Relaxed surfaces of As2TeSe2 (R3m)

Miller indices refer to the conventional cell with roughly a = 3.9 Å, c = 28.6 Å. A slab's termination, or an adsorbate's site, needn't be the most stable one. Unless it was free, the lattice is the bulk crystal's, which may come from another functional.

A (0001) slab (4 As, 4 Se and 2 Te atoms), relaxed in r2SCAN+rVV10 with the first 4 atoms held:
10
Lattice="3.8662 0 0 -1.9331 3.3482 0 0 0 30.3043" pbc="T T F"
As 0 0 12.203
Se 1.933 1.116 13.617
Te 0 2.232 16.687
As 0 0 18.338
Te 0 0 7.138
As 1.933 1.116 8.793
Se 0 2.232 10.507
Se 1.933 1.116 20.046
As 0 2.232 21.752
Se 0 0 23.155

A (11-20) slab (12 As, 12 Se and 6 Te atoms), relaxed in r2SCAN+rVV10 with the first 10 atoms held:
30
Lattice="6.6964 0 0 2.2321 9.557 0 0 0 23.9255" pbc="T T F"
Se 4.464 1.387 10.996
Te 2.232 4.457 10.996
As 6.696 6.108 10.996
Se 4.464 7.849 10.996
As 2.232 9.529 10.996
Se 1.116 1.387 12.929
Te 5.58 4.457 12.929
As 3.348 6.108 12.929
Se 7.812 7.849 12.929
As 5.58 9.529 12.929
Te 2.429 4.683 6.864
As 6.959 6.191 7.048
Se 4.356 7.897 7.07
As 6.196 0.177 7.191
Se 4.197 1.44 7.166
As 3.523 6.215 8.747
Se 7.68 7.873 8.704
Te 5.726 4.621 8.829
As 5.222 9.442 8.766
Se 0.854 1.369 8.903
Se 4.202 1.369 15.023
Te 2.378 4.621 15.097
As 6.871 6.215 15.179
Se 4.332 7.873 15.221
As 8.57 9.442 15.16
As 2.848 0.177 16.734
Se 0.849 1.44 16.759
As 3.611 6.191 16.877
Se 7.704 7.897 16.855
Te 5.777 4.683 17.061

A (0 1 -1 11) slab (12 As, 12 Se and 6 Te atoms), relaxed in r2SCAN+rVV10 with the first 12 atoms held:
30
Lattice="3.8662 0 0 1.9331 15.5581 0 0 0 26.9204" pbc="T T F"
Te 3.866 9.195 11.243
Se 3.866 3.787 11.563
As 1.933 11.09 11.861
Se 3.866 13.04 12.549
As 1.933 14.953 13.19
Te 1.933 6.553 13.3
Se 1.933 1.144 13.62
As 3.866 8.448 13.917
Se 1.933 10.398 14.606
As 3.866 12.311 15.246
Te 3.866 3.911 15.357
Se 1.933 14.061 15.677
Te 3.866 14.502 7.115
As 3.866 0.902 7.942
Se 1.933 2.767 8.45
Te 1.933 11.69 9.114
As 3.866 4.884 9.335
As 3.866 13.56 9.605
Se 1.933 6.449 9.66
Se 3.866 0.137 10.255
As 1.933 2.088 10.922
As 1.933 5.763 16.138
Se 3.866 7.794 16.796
Te 1.933 1.044 17.477
As 1.933 9.861 17.51
As 3.866 2.823 17.823
Se 3.866 11.611 17.778
Se 1.933 5.254 18.711
As 3.866 7.076 19.122
Se 1.933 8.982 19.742

A (01-18) slab (12 As, 12 Se and 6 Te atoms), relaxed in r2SCAN+rVV10 with the first 10 atoms held:
30
Lattice="3.8662 0 0 0 13.0788 0 0 0 27.6596" pbc="T T F"
Te 0 12.652 12.023
As 1.933 1.542 12.335
Se 0 3.576 12.708
As 1.933 5.566 13.04
Se 0 7.362 13.19
Te 1.933 10.367 14.47
As 0 12.335 14.781
Se 1.933 1.29 15.155
As 0 3.28 15.486
Se 1.933 5.076 15.636
Te 0 4.171 7.139
As 1.933 6.218 7.607
Se 0 8.195 7.795
As 1.933 10.429 8.314
Se 0 12.037 8.402
Te 1.933 1.748 9.539
As 0 3.663 9.768
Se 1.933 5.899 10.008
As 0 7.932 10.302
Se 1.933 9.715 10.666
Te 0 8.144 17.187
As 1.933 10.087 17.578
Se 0 12.253 17.811
As 1.933 1.262 18.075
Se 0 3.032 18.097
Te 1.933 5.671 19.661
As 0 7.487 19.779
Se 1.933 10.064 20.102
As 0 12.008 20.218
Se 1.933 0.844 20.478
